Relaxed structures from a DFT study of Se(SiMe3)2 adsorbed on bare Cu(111)

They can include metastable forms and reference structures, such as a clean host or a free molecule. Learned potentials proposed many of the starting structures, and made any amorphous part.

A slab (C6Cu108H18SeSi2), relaxed in r2SCAN+rVV10 with the first 54 atoms held:
135
Lattice="13.0813 0 0 -6.5407 11.3288 0 0 0 30" pbc="T T F"
Cu 2.907 0 5
Cu 7.267 0 5
Cu 11.628 0 5
Cu 0.727 1.259 5
Cu 5.087 1.259 5
Cu 9.448 1.259 5
Cu -1.454 2.518 5
Cu 2.907 2.518 5
Cu 7.267 2.518 5
Cu 0.727 3.776 5
Cu 5.087 3.776 5
Cu 9.448 3.776 5
Cu -1.454 5.035 5
Cu 2.907 5.035 5
Cu 7.267 5.035 5
Cu -3.634 6.294 5
Cu 0.727 6.294 5
Cu 5.087 6.294 5
Cu -1.454 7.553 5
Cu 2.907 7.553 5
Cu 7.267 7.553 5
Cu -3.634 8.811 5
Cu 0.727 8.811 5
Cu 5.087 8.811 5
Cu -5.814 10.07 5
Cu -1.454 10.07 5
Cu 2.907 10.07 5
Cu 1.454 0 7.056
Cu 5.814 0 7.056
Cu 10.174 0 7.056
Cu -0.727 1.259 7.056
Cu 3.634 1.259 7.056
Cu 7.994 1.259 7.056
Cu 1.454 2.518 7.056
Cu 5.814 2.518 7.056
Cu 10.174 2.518 7.056
Cu -0.727 3.776 7.056
Cu 3.634 3.776 7.056
Cu 7.994 3.776 7.056
Cu -2.907 5.035 7.056
Cu 1.454 5.035 7.056
Cu 5.814 5.035 7.056
Cu -0.727 6.294 7.056
Cu 3.634 6.294 7.056
Cu 7.994 6.294 7.056
Cu -2.907 7.553 7.056
Cu 1.454 7.553 7.056
Cu 5.814 7.553 7.056
Cu -5.087 8.811 7.056
Cu -0.727 8.811 7.056
Cu 3.634 8.811 7.056
Cu -2.907 10.07 7.056
Cu 1.454 10.07 7.056
Cu 5.814 10.07 7.056
Cu 2.174 1.247 9.09
Cu 6.535 1.241 9.092
Cu 10.906 1.261 9.136
Cu -0.024 2.508 9.13
Cu 4.359 2.504 9.094
Cu 8.715 2.502 9.093
Cu 2.173 3.765 9.093
Cu 6.532 3.765 9.094
Cu 10.906 3.751 9.133
Cu -0.009 5.025 9.101
Cu 4.353 5.023 9.099
Cu 8.714 5.025 9.091
Cu -2.188 6.279 9.099
Cu 2.173 6.282 9.099
Cu 6.531 6.284 9.097
Cu -0.008 7.54 9.099
Cu 4.351 7.54 9.1
Cu 8.71 7.543 9.097
Cu -2.189 8.797 9.099
Cu 2.171 8.795 9.098
Cu 6.529 8.796 9.097
Cu -4.37 10.055 9.096
Cu -0.008 10.053 9.096
Cu 4.351 10.058 9.098
Cu -2.185 11.314 9.095
Cu 2.175 11.312 9.094
Cu 6.53 11.313 9.096
Cu 0.722 1.224 11.108
Cu 5.077 1.237 11.134
Cu 9.422 1.232 11.122
Cu 2.906 2.504 11.115
Cu 7.244 2.497 11.12
Cu 0.734 3.773 11.122
Cu 5.076 3.758 11.139
Cu 9.418 3.761 11.109
Cu -1.462 5.038 11.14
Cu 2.901 5.021 11.141
Cu 7.247 5.021 11.126
Cu 0.722 6.285 11.141
Cu 5.074 6.276 11.14
Cu 9.434 6.282 11.128
Cu -1.464 7.54 11.143
Cu 2.896 7.535 11.143
Cu 7.254 7.533 11.139
Cu -3.645 8.791 11.14
Cu 0.717 8.793 11.141
Cu 5.075 8.787 11.144
Cu -1.463 10.049 11.139
Cu 2.895 10.045 11.136
Cu 7.257 10.041 11.135
Cu -3.635 11.299 11.12
Cu 0.709 11.303 11.13
Cu 5.079 11.289 11.141
Cu 11.616 2.491 11.311
H 1.685 0.925 13.334
H 8.492 4.238 13.409
H 8.597 1.128 13.456
Se -1.316 3.007 13.81
H 2.118 2.551 13.888
C 1.749 1.575 14.215
H 5.707 10.86 14.37
C 8.907 1.134 14.508
C 8.71 4.218 14.483
H 9.553 0.268 14.663
H 9.211 5.154 14.737
H 2.496 1.134 14.883
Si 9.731 2.739 14.958
H 7.748 4.183 15.004
H 8.003 1.004 15.112
Si 0.124 1.683 15.109
C 5.938 11.312 15.339
H 6.673 10.671 15.837
H 5.03 11.312 15.942
H 0.802 3.587 16.524
C 0.437 2.577 16.719
C 10.03 2.794 16.802
H 10.578 3.687 17.106
H 10.55 1.914 17.181
H 1.222 2.038 17.258
H 9.047 2.826 17.283
H -0.43 2.647 17.37

A slab (C6Cu108H18SeSi2), relaxed in r2SCAN+rVV10 with the first 54 atoms held:
135
Lattice="13.0813 0 0 -6.5407 11.3288 0 0 0 30" pbc="T T F"
Cu 2.907 0 5
Cu 7.267 0 5
Cu 11.628 0 5
Cu 0.727 1.259 5
Cu 5.087 1.259 5
Cu 9.448 1.259 5
Cu -1.454 2.518 5
Cu 2.907 2.518 5
Cu 7.267 2.518 5
Cu 0.727 3.776 5
Cu 5.087 3.776 5
Cu 9.448 3.776 5
Cu -1.454 5.035 5
Cu 2.907 5.035 5
Cu 7.267 5.035 5
Cu -3.634 6.294 5
Cu 0.727 6.294 5
Cu 5.087 6.294 5
Cu -1.454 7.553 5
Cu 2.907 7.553 5
Cu 7.267 7.553 5
Cu -3.634 8.811 5
Cu 0.727 8.811 5
Cu 5.087 8.811 5
Cu -5.814 10.07 5
Cu -1.454 10.07 5
Cu 2.907 10.07 5
Cu 1.454 0 7.056
Cu 5.814 0 7.056
Cu 10.174 0 7.056
Cu -0.727 1.259 7.056
Cu 3.634 1.259 7.056
Cu 7.994 1.259 7.056
Cu 1.454 2.518 7.056
Cu 5.814 2.518 7.056
Cu 10.174 2.518 7.056
Cu -0.727 3.776 7.056
Cu 3.634 3.776 7.056
Cu 7.994 3.776 7.056
Cu -2.907 5.035 7.056
Cu 1.454 5.035 7.056
Cu 5.814 5.035 7.056
Cu -0.727 6.294 7.056
Cu 3.634 6.294 7.056
Cu 7.994 6.294 7.056
Cu -2.907 7.553 7.056
Cu 1.454 7.553 7.056
Cu 5.814 7.553 7.056
Cu -5.087 8.811 7.056
Cu -0.727 8.811 7.056
Cu 3.634 8.811 7.056
Cu -2.907 10.07 7.056
Cu 1.454 10.07 7.056
Cu 5.814 10.07 7.056
Cu 2.174 1.244 9.099
Cu 6.531 1.243 9.098
Cu 10.888 1.244 9.095
Cu -0.007 2.504 9.096
Cu 4.354 2.502 9.1
Cu 8.708 2.505 9.097
Cu 2.177 3.762 9.096
Cu 6.536 3.761 9.1
Cu 10.889 3.762 9.093
Cu -0.005 5.023 9.088
Cu 4.352 5.016 9.095
Cu 8.721 5.037 9.135
Cu -2.206 6.283 9.13
Cu 2.178 6.28 9.095
Cu 6.535 6.277 9.098
Cu -0.007 7.539 9.094
Cu 4.353 7.538 9.095
Cu 8.726 7.525 9.133
Cu -2.186 8.801 9.098
Cu 2.173 8.798 9.098
Cu 6.534 8.802 9.089
Cu -4.366 10.057 9.094
Cu -0.008 10.058 9.098
Cu 4.35 10.06 9.095
Cu -2.188 11.316 9.1
Cu 2.169 11.315 9.099
Cu 6.53 11.32 9.094
Cu 0.717 1.239 11.138
Cu 5.076 1.238 11.143
Cu 9.434 1.232 11.139
Cu 2.897 2.496 11.139
Cu 7.252 2.492 11.138
Cu 11.619 2.487 11.125
Cu 9.439 3.734 11.127
Cu 0.725 3.753 11.127
Cu 5.07 3.752 11.142
Cu -1.451 5.004 11.104
Cu 2.896 5.014 11.14
Cu 7.234 5.009 11.137
Cu 0.723 6.273 11.119
Cu 5.065 6.271 11.128
Cu -1.453 7.549 11.129
Cu 2.894 7.533 11.137
Cu 7.243 7.538 11.107
Cu -3.637 8.812 11.135
Cu 0.721 8.797 11.136
Cu 5.063 8.797 11.12
Cu -1.461 10.058 11.144
Cu 2.893 10.052 11.139
Cu 7.258 10.063 11.116
Cu -3.643 11.314 11.144
Cu 0.714 11.309 11.143
Cu 5.075 11.309 11.135
Cu 9.444 6.28 11.314
H 6.968 8.655 13.314
H -1.186 3.608 13.437
H -0.311 6.594 13.436
Se 9.194 5.817 13.826
H 6.065 7.272 13.957
C 6.724 8.102 14.229
H -3.262 9.268 14.313
C -1.376 3.703 14.512
C -0.577 6.686 14.495
H -0.901 7.715 14.663
H 10.934 2.978 14.779
H 6.16 8.783 14.875
H -0.449 3.434 15.029
Si -1.869 5.436 14.971
H 0.334 6.51 15.077
Si 8.253 7.538 15.116
C -3.61 8.936 15.296
H -4.098 9.786 15.781
H -2.739 8.664 15.893
H 7.067 5.953 16.591
C -2.156 5.506 16.816
C 7.707 6.823 16.753
H 10.114 4.851 17.134
H -2.351 6.514 17.181
H -1.235 5.156 17.293
H 7.11 7.582 17.267
H 8.52 6.532 17.413

A slab (C6Cu108H18SeSi2), relaxed in r2SCAN+rVV10 with the first 54 atoms held:
135
Lattice="13.0813 0 0 -6.5407 11.3288 0 0 0 30" pbc="T T F"
Cu 2.907 0 5
Cu 7.267 0 5
Cu 11.628 0 5
Cu 0.727 1.259 5
Cu 5.087 1.259 5
Cu 9.448 1.259 5
Cu -1.454 2.518 5
Cu 2.907 2.518 5
Cu 7.267 2.518 5
Cu 0.727 3.776 5
Cu 5.087 3.776 5
Cu 9.448 3.776 5
Cu -1.454 5.035 5
Cu 2.907 5.035 5
Cu 7.267 5.035 5
Cu -3.634 6.294 5
Cu 0.727 6.294 5
Cu 5.087 6.294 5
Cu -1.454 7.553 5
Cu 2.907 7.553 5
Cu 7.267 7.553 5
Cu -3.634 8.811 5
Cu 0.727 8.811 5
Cu 5.087 8.811 5
Cu -5.814 10.07 5
Cu -1.454 10.07 5
Cu 2.907 10.07 5
Cu 1.454 0 7.056
Cu 5.814 0 7.056
Cu 10.174 0 7.056
Cu -0.727 1.259 7.056
Cu 3.634 1.259 7.056
Cu 7.994 1.259 7.056
Cu 1.454 2.518 7.056
Cu 5.814 2.518 7.056
Cu 10.174 2.518 7.056
Cu -0.727 3.776 7.056
Cu 3.634 3.776 7.056
Cu 7.994 3.776 7.056
Cu -2.907 5.035 7.056
Cu 1.454 5.035 7.056
Cu 5.814 5.035 7.056
Cu -0.727 6.294 7.056
Cu 3.634 6.294 7.056
Cu 7.994 6.294 7.056
Cu -2.907 7.553 7.056
Cu 1.454 7.553 7.056
Cu 5.814 7.553 7.056
Cu -5.087 8.811 7.056
Cu -0.727 8.811 7.056
Cu 3.634 8.811 7.056
Cu -2.907 10.07 7.056
Cu 1.454 10.07 7.056
Cu 5.814 10.07 7.056
Cu 2.172 1.25 9.097
Cu 6.535 1.247 9.099
Cu 10.893 1.248 9.098
Cu -0.01 2.508 9.097
Cu 4.352 2.506 9.1
Cu 8.713 2.505 9.101
Cu 2.171 3.765 9.102
Cu 6.532 3.762 9.1
Cu 10.892 3.764 9.101
Cu -0.009 5.023 9.1
Cu 4.352 5.021 9.101
Cu 8.711 5.02 9.101
Cu -2.19 6.279 9.098
Cu 2.173 6.28 9.101
Cu 6.531 6.278 9.099
Cu -0.005 7.539 9.098
Cu 4.352 7.537 9.099
Cu 8.712 7.535 9.097
Cu -2.185 8.799 9.102
Cu 2.176 8.798 9.098
Cu 6.533 8.798 9.103
Cu -4.371 10.057 9.098
Cu -0.007 10.057 9.104
Cu 4.354 10.056 9.1
Cu -2.184 11.315 9.1
Cu 2.175 11.316 9.099
Cu 6.533 11.315 9.101
Cu 0.712 1.247 11.127
Cu 5.079 1.245 11.133
Cu 9.436 1.24 11.141
Cu 2.896 2.501 11.142
Cu 7.256 2.499 11.141
Cu 11.615 2.499 11.14
Cu 0.714 3.759 11.14
Cu 5.076 3.758 11.142
Cu 9.436 3.756 11.141
Cu -1.465 5.013 11.141
Cu 2.895 5.016 11.141
Cu 7.255 5.014 11.141
Cu 0.716 6.272 11.141
Cu 5.075 6.273 11.14
Cu 9.436 6.271 11.141
Cu -1.462 7.525 11.128
Cu 2.896 7.531 11.141
Cu 7.253 7.527 11.135
Cu -3.648 8.787 11.122
Cu 0.72 8.787 11.133
Cu 5.072 8.789 11.137
Cu 2.895 10.05 11.139
Cu 7.254 10.049 11.143
Cu -1.464 10.051 11.147
Cu -3.646 11.313 11.119
Cu 0.72 11.313 11.136
Cu 5.07 11.311 11.133
H -2.212 10.284 13.539
H -5.22 9.97 13.579
H -0.787 9.254 13.752
H 6.444 11.001 13.811
H 3.289 0.94 13.947
H -4.159 8 13.994
H 1.904 2.028 14.055
H -2.777 6.909 14.098
C -1.508 9.89 14.282
C -5.9 10.38 14.335
C 2.577 1.392 14.642
C -3.435 7.562 14.685
H -0.968 10.733 14.718
H 6.657 9.546 14.806
H 3.139 2.032 15.327
H -3.984 6.94 15.395
Si 1.575 0.11 15.566
Si -2.409 8.858 15.56
H -0.285 1.621 16.131
H -0.533 7.359 16.103
C 0.37 0.962 16.707
C -1.174 8.027 16.684
Se -3.666 10.165 16.96
H 12.827 0.24 17.236
H -0.538 8.758 17.185
H 0.889 1.569 17.451
H -1.674 7.433 17.451

A slab (C6Cu108H18SeSi2), relaxed in r2SCAN+rVV10 with the first 54 atoms held:
135
Lattice="13.0813 0 0 -6.5407 11.3288 0 0 0 30" pbc="T T F"
Cu 2.907 0 5
Cu 7.267 0 5
Cu 11.628 0 5
Cu 0.727 1.259 5
Cu 5.087 1.259 5
Cu 9.448 1.259 5
Cu -1.454 2.518 5
Cu 2.907 2.518 5
Cu 7.267 2.518 5
Cu 0.727 3.776 5
Cu 5.087 3.776 5
Cu 9.448 3.776 5
Cu -1.454 5.035 5
Cu 2.907 5.035 5
Cu 7.267 5.035 5
Cu -3.634 6.294 5
Cu 0.727 6.294 5
Cu 5.087 6.294 5
Cu -1.454 7.553 5
Cu 2.907 7.553 5
Cu 7.267 7.553 5
Cu -3.634 8.811 5
Cu 0.727 8.811 5
Cu 5.087 8.811 5
Cu -5.814 10.07 5
Cu -1.454 10.07 5
Cu 2.907 10.07 5
Cu 1.454 0 7.056
Cu 5.814 0 7.056
Cu 10.174 0 7.056
Cu -0.727 1.259 7.056
Cu 3.634 1.259 7.056
Cu 7.994 1.259 7.056
Cu 1.454 2.518 7.056
Cu 5.814 2.518 7.056
Cu 10.174 2.518 7.056
Cu -0.727 3.776 7.056
Cu 3.634 3.776 7.056
Cu 7.994 3.776 7.056
Cu -2.907 5.035 7.056
Cu 1.454 5.035 7.056
Cu 5.814 5.035 7.056
Cu -0.727 6.294 7.056
Cu 3.634 6.294 7.056
Cu 7.994 6.294 7.056
Cu -2.907 7.553 7.056
Cu 1.454 7.553 7.056
Cu 5.814 7.553 7.056
Cu -5.087 8.811 7.056
Cu -0.727 8.811 7.056
Cu 3.634 8.811 7.056
Cu -2.907 10.07 7.056
Cu 1.454 10.07 7.056
Cu 5.814 10.07 7.056
Cu 8.715 0 9.107
Cu 2.174 1.244 9.099
Cu 6.539 1.251 9.104
Cu 10.881 1.252 9.106
Cu -0.007 2.507 9.093
Cu 4.352 2.504 9.093
Cu 8.713 2.506 9.084
Cu 2.175 3.761 9.094
Cu 6.541 3.759 9.119
Cu 10.883 3.764 9.107
Cu -0.003 5.021 9.096
Cu 4.365 5.035 9.112
Cu 8.705 5.011 9.132
Cu -2.187 6.281 9.091
Cu 2.173 6.279 9.093
Cu 6.541 6.284 9.115
Cu -0.005 7.538 9.098
Cu 4.362 7.53 9.115
Cu 8.699 7.542 9.114
Cu -2.185 8.795 9.094
Cu 2.171 8.799 9.085
Cu 6.537 8.798 9.107
Cu -4.366 10.059 9.099
Cu -0.007 10.055 9.095
Cu 4.354 10.057 9.092
Cu -2.188 11.311 9.095
Cu 6.534 11.324 9.088
Cu 5.075 1.233 11.125
Cu 0.722 1.252 11.138
Cu -1.44 2.499 11.125
Cu 2.891 2.499 11.139
Cu 5.058 3.725 11.119
Cu 0.718 3.763 11.135
Cu -1.458 5.017 11.127
Cu 2.883 5.016 11.123
Cu -3.616 6.276 11.113
Cu 0.711 6.275 11.138
Cu -1.458 7.538 11.137
Cu 2.878 7.538 11.119
Cu -3.624 8.814 11.132
Cu 0.715 8.788 11.137
Cu 5.059 8.827 11.128
Cu 2.891 10.049 11.115
Cu -5.818 10.097 11.132
Cu -1.462 10.052 11.137
Cu -3.636 11.321 11.142
Cu 0.708 11.285 11.127
Cu 5.08 11.319 11.118
Cu 9.43 1.254 11.19
Cu 7.292 2.462 11.19
Cu 9.44 3.718 11.195
Cu 7.248 4.97 11.166
Cu 5.057 6.276 11.197
Cu 7.269 7.618 11.182
Se 6.639 6.33 13.115
Si 8.766 2.379 13.362
H 2.987 5.533 13.657
H 3.711 8.484 13.688
H 10.634 0.741 13.858
H 6.449 1.533 13.909
H 6.467 3.304 13.872
H 10.766 3.809 13.913
H 9.309 4.813 13.852
H 2.527 11.248 13.875
C 9.582 0.848 14.132
C 7.042 2.418 14.149
C 9.697 3.834 14.139
H 4.033 4.318 14.403
C 3.621 5.322 14.524
C 4.287 8.34 14.607
H 5.089 9.082 14.62
Si 4.953 6.607 14.722
H 9.524 0.981 15.22
H 7.199 2.439 15.236
H 9.576 3.732 15.225
H 2.981 5.323 15.413
H 3.621 8.539 15.454
H 6.324 5.335 16.345
C 5.894 6.338 16.31
H 6.706 7.059 16.417
H 5.223 6.45 17.166

The free adsorbate (C6H18SeSi2), relaxed in r2SCAN+rVV10:
27
C6H18SeSi2
Se 0.36 1.004 -1.349
C 1.055 -2.034 0.155
Si 1.782 -0.34 -0.157
C 2.247 0.463 1.466
C 3.298 -0.49 -1.236
H 0.187 -1.998 0.816
H 0.75 -2.511 -0.778
H 1.805 -2.671 0.632
H 2.984 -0.15 1.992
H 1.385 0.589 2.121
H 2.684 1.448 1.296
H 3.716 0.491 -1.467
H 3.066 -0.987 -2.179
H 4.069 -1.072 -0.724
C -2.436 -0.924 -0.854
Si -1.658 0.685 -0.311
C -1.507 0.72 1.553
C -2.709 2.118 -0.886
H -1.838 -1.786 -0.559
H -2.549 -0.951 -1.94
H -3.429 -1.033 -0.408
H -0.943 -0.13 1.939
H -1.019 1.634 1.893
H -2.505 0.681 1.999
H -2.775 2.145 -1.975
H -3.723 2.029 -0.49
H -2.295 3.07 -0.552

A slab (C6Cu108H18SeSi2), relaxed in rev-vdW-DF2 with the first 54 atoms held:
135
Lattice="13.2553 0 0 -6.6277 11.4794 0 0 0 30.399" pbc="T T F"
Cu 2.946 0 5.066
Cu 7.364 0 5.066
Cu 11.783 0 5.066
Cu 0.737 1.276 5.066
Cu 5.155 1.276 5.066
Cu 9.574 1.276 5.066
Cu -1.473 2.551 5.066
Cu 2.946 2.551 5.066
Cu 7.364 2.551 5.066
Cu 0.737 3.826 5.066
Cu 5.155 3.826 5.066
Cu 9.574 3.826 5.066
Cu -1.473 5.102 5.066
Cu 2.946 5.102 5.066
Cu 7.364 5.102 5.066
Cu -3.682 6.378 5.066
Cu 0.737 6.378 5.066
Cu 5.155 6.378 5.066
Cu -1.473 7.654 5.066
Cu 2.946 7.654 5.066
Cu 7.364 7.654 5.066
Cu -3.682 8.928 5.066
Cu 0.737 8.928 5.066
Cu 5.155 8.928 5.066
Cu -5.891 10.204 5.066
Cu -1.473 10.204 5.066
Cu 2.946 10.204 5.066
Cu 1.473 0 7.15
Cu 5.891 0 7.15
Cu 10.309 0 7.15
Cu -0.737 1.276 7.15
Cu 3.682 1.276 7.15
Cu 8.1 1.276 7.15
Cu 1.473 2.551 7.15
Cu 5.891 2.551 7.15
Cu 10.309 2.551 7.15
Cu -0.737 3.826 7.15
Cu 3.682 3.826 7.15
Cu 8.1 3.826 7.15
Cu -2.946 5.102 7.15
Cu 1.473 5.102 7.15
Cu 5.891 5.102 7.15
Cu -0.737 6.378 7.15
Cu 3.682 6.378 7.15
Cu 8.1 6.378 7.15
Cu -2.946 7.654 7.15
Cu 1.473 7.654 7.15
Cu 5.891 7.654 7.15
Cu -5.155 8.928 7.15
Cu -0.737 8.928 7.15
Cu 3.682 8.928 7.15
Cu -2.946 10.204 7.15
Cu 1.473 10.204 7.15
Cu 5.891 10.204 7.15
Cu 2.2 1.26 9.207
Cu 6.618 1.254 9.212
Cu -0.029 2.538 9.25
Cu 4.412 2.534 9.213
Cu 8.828 2.53 9.21
Cu 2.198 3.81 9.212
Cu 6.615 3.811 9.212
Cu -0.011 5.087 9.22
Cu 4.407 5.085 9.219
Cu 8.827 5.088 9.207
Cu -2.22 6.359 9.216
Cu 2.199 6.361 9.219
Cu 6.615 6.363 9.216
Cu -0.011 7.635 9.219
Cu 4.406 7.636 9.22
Cu 8.824 7.639 9.216
Cu -2.22 8.909 9.219
Cu 2.198 8.908 9.219
Cu 6.612 8.909 9.216
Cu -4.431 10.184 9.214
Cu -0.011 10.182 9.216
Cu 4.405 10.188 9.216
Cu -2.217 11.461 9.213
Cu 2.202 11.458 9.213
Cu 6.613 11.459 9.213
Cu 11.048 1.275 9.256
Cu 11.048 3.796 9.25
Cu 0.724 1.237 11.25
Cu 5.139 1.248 11.285
Cu 9.544 1.242 11.268
Cu 2.937 2.529 11.266
Cu 7.337 2.524 11.268
Cu 0.736 3.812 11.275
Cu 5.138 3.8 11.29
Cu 9.541 3.804 11.253
Cu -1.486 5.095 11.284
Cu 2.934 5.079 11.291
Cu 7.339 5.079 11.274
Cu 0.725 6.358 11.292
Cu 5.137 6.352 11.289
Cu 9.556 6.357 11.275
Cu -1.489 7.632 11.292
Cu 2.93 7.627 11.292
Cu 7.346 7.626 11.288
Cu -3.699 8.901 11.289
Cu 0.721 8.902 11.291
Cu 5.138 8.898 11.293
Cu -1.488 10.175 11.288
Cu 2.929 10.173 11.287
Cu 7.348 10.168 11.28
Cu -3.69 11.445 11.267
Cu 0.714 11.447 11.279
Cu 5.14 11.435 11.288
Cu 11.76 2.517 11.479
H 1.503 0.768 13.504
H 8.571 1.419 13.619
H 8.798 4.6 13.616
Se -1.363 3 14.047
H 2.04 2.297 14.25
H 5.435 10.93 14.394
C 1.58 1.318 14.458
C 8.817 1.415 14.694
C 8.962 4.521 14.704
H 9.346 0.475 14.911
H 9.549 5.396 15.019
H 2.265 0.747 15.108
H 7.863 1.412 15.249
Si 9.811 2.923 15.175
H 7.972 4.569 15.188
Si -0.074 1.473 15.311
C 5.686 11.295 15.403
H 6.355 10.554 15.872
H 4.761 11.337 15.996
H 0.66 3.231 16.91
C 0.252 2.214 17.006
C 10.073 2.917 17.035
H 10.448 1.955 17.409
H 10.748 3.717 17.368
H 1.013 1.593 17.507
H 9.088 3.091 17.501
H -0.631 2.256 17.654

A slab (C6Cu108H18SeSi2), relaxed in vdW-DF2 with the first 54 atoms held:
135
Lattice="13.7917 0 0 -6.8958 11.9439 0 0 0 31.629" pbc="T T F"
Cu 3.065 0 5.271
Cu 7.662 0 5.271
Cu 12.259 0 5.271
Cu 0.766 1.327 5.271
Cu 5.363 1.327 5.271
Cu 9.961 1.327 5.271
Cu -1.533 2.655 5.271
Cu 3.065 2.655 5.271
Cu 7.662 2.655 5.271
Cu 0.767 3.981 5.271
Cu 5.363 3.981 5.271
Cu 9.961 3.981 5.271
Cu -1.533 5.308 5.271
Cu 3.065 5.308 5.271
Cu 7.662 5.308 5.271
Cu -3.831 6.636 5.271
Cu 0.766 6.636 5.271
Cu 5.363 6.636 5.271
Cu -1.533 7.963 5.271
Cu 3.065 7.963 5.271
Cu 7.662 7.963 5.271
Cu -3.831 9.289 5.271
Cu 0.767 9.289 5.271
Cu 5.363 9.289 5.271
Cu -6.13 10.617 5.271
Cu -1.533 10.617 5.271
Cu 3.065 10.617 5.271
Cu 1.533 0 7.439
Cu 6.13 0 7.439
Cu 10.726 0 7.439
Cu -0.766 1.327 7.439
Cu 3.831 1.327 7.439
Cu 8.428 1.327 7.439
Cu 1.533 2.655 7.439
Cu 6.13 2.655 7.439
Cu 10.726 2.655 7.439
Cu -0.766 3.981 7.439
Cu 3.831 3.981 7.439
Cu 8.428 3.981 7.439
Cu -3.065 5.308 7.439
Cu 1.533 5.308 7.439
Cu 6.13 5.308 7.439
Cu -0.767 6.636 7.439
Cu 3.831 6.636 7.439
Cu 8.428 6.636 7.439
Cu -3.065 7.963 7.439
Cu 1.533 7.963 7.439
Cu 6.13 7.963 7.439
Cu -5.363 9.289 7.439
Cu -0.767 9.289 7.439
Cu 3.831 9.289 7.439
Cu -3.065 10.617 7.439
Cu 1.533 10.617 7.439
Cu 6.13 10.617 7.439
Cu 2.286 1.301 9.577
Cu 6.88 1.296 9.585
Cu 11.487 1.315 9.618
Cu -0.032 2.63 9.613
Cu 4.585 2.626 9.586
Cu 9.178 2.623 9.58
Cu 11.489 3.94 9.616
Cu 2.283 3.954 9.583
Cu 6.879 3.954 9.585
Cu -0.016 5.282 9.588
Cu 4.581 5.28 9.59
Cu 9.179 5.284 9.579
Cu -2.315 6.607 9.585
Cu 2.282 6.607 9.59
Cu 6.878 6.61 9.587
Cu -0.016 7.934 9.59
Cu 4.579 7.934 9.589
Cu 9.177 7.937 9.588
Cu -2.315 9.261 9.59
Cu 2.281 9.259 9.589
Cu 6.877 9.26 9.586
Cu -4.612 10.587 9.584
Cu -0.016 10.586 9.588
Cu 4.578 10.589 9.584
Cu -2.312 11.915 9.587
Cu 2.285 11.913 9.583
Cu 6.877 11.913 9.579
Cu 0.75 1.276 11.708
Cu 9.926 1.28 11.732
Cu 3.047 2.615 11.732
Cu 7.631 2.61 11.736
Cu 0.753 3.949 11.735
Cu 9.927 3.941 11.713
Cu -1.555 5.279 11.741
Cu 7.632 5.27 11.736
Cu 9.936 6.597 11.74
Cu 5.339 9.243 11.748
Cu 3.041 10.572 11.748
Cu 7.641 10.569 11.739
Cu -3.849 11.896 11.736
Cu 0.739 11.899 11.746
Cu 5.341 11.889 11.736
Cu 5.34 1.284 11.75
Cu 5.34 3.938 11.752
Cu 3.044 5.268 11.752
Cu 0.744 6.597 11.753
Cu 5.338 6.594 11.751
Cu -1.557 7.924 11.752
Cu 3.041 7.921 11.753
Cu 7.638 7.921 11.751
Cu -3.856 9.247 11.752
Cu 0.743 9.248 11.752
Cu -1.555 10.574 11.751
Cu 12.236 2.606 11.911
H 1.748 1.375 14.285
H 9.286 4.322 14.298
H 9.331 1.104 14.489
H 6.127 11.323 14.51
Se -1.347 2.943 14.978
C 1.696 1.503 15.369
C 9.391 4.34 15.386
C 9.413 1.223 15.573
H 2.068 2.503 15.606
C 6.194 11.462 15.592
H 9.908 5.265 15.657
H 2.373 0.77 15.821
H 8.384 4.372 15.815
H 9.926 0.342 15.968
Si -0.053 1.239 16.029
H 8.398 1.235 15.986
Si 10.311 2.822 16.03
H 6.873 10.697 15.986
H 5.203 11.28 16.016
C -0.028 1.463 17.91
C 10.458 2.953 17.915
H 0.191 2.496 18.191
H 11.12 3.766 18.217
H 0.762 0.826 18.323
H 9.462 3.157 18.324
H 12.824 1.174 18.38
H 10.817 2.029 18.37

The free adsorbate (C6H18SeSi2), relaxed in rev-vdW-DF2:
27
C6H18SeSi2
Se 1.249 -0.071 1.204
C -2.187 0.237 0.686
Si -0.666 1.218 1.194
C -0.465 2.708 0.066
C -0.845 1.796 2.971
H -2.142 -0.087 -0.363
H -2.314 -0.656 1.315
H -3.084 0.866 0.801
H -1.351 3.359 0.139
H -0.346 2.415 -0.986
H 0.418 3.298 0.353
H 0.048 2.345 3.302
H -0.995 0.947 3.654
H -1.711 2.47 3.066
C -0.113 -2.673 -0.622
Si 1.095 -1.242 -0.778
C 0.601 -0.145 -2.222
C 2.828 -1.913 -1.054
H -1.142 -2.327 -0.453
H 0.164 -3.327 0.217
H -0.105 -3.276 -1.544
H -0.425 0.238 -2.122
H 1.279 0.714 -2.321
H 0.647 -0.726 -3.158
H 3.153 -2.532 -0.206
H 2.853 -2.539 -1.96
H 3.556 -1.099 -1.179

The free adsorbate (C6H18SeSi2), relaxed in vdW-DF2:
27
C6H18SeSi2
Se 1.268 -0.072 1.223
C -2.211 0.25 0.702
Si -0.679 1.24 1.219
C -0.48 2.735 0.074
C -0.864 1.828 3.008
H -2.163 -0.065 -0.342
H -2.337 -0.642 1.32
H -3.106 0.872 0.817
H -1.364 3.378 0.135
H -0.356 2.434 -0.968
H 0.392 3.33 0.356
H 0.022 2.374 3.34
H -1.016 0.987 3.689
H -1.725 2.498 3.098
C -0.107 -2.7 -0.639
Si 1.12 -1.265 -0.793
C 0.615 -0.157 -2.247
C 2.863 -1.945 -1.076
H -1.124 -2.346 -0.46
H 0.167 -3.36 0.187
H -0.113 -3.292 -1.56
H -0.406 0.216 -2.142
H 1.282 0.702 -2.344
H 0.663 -0.731 -3.179
H 3.189 -2.562 -0.236
H 2.884 -2.567 -1.977
H 3.588 -1.139 -1.204
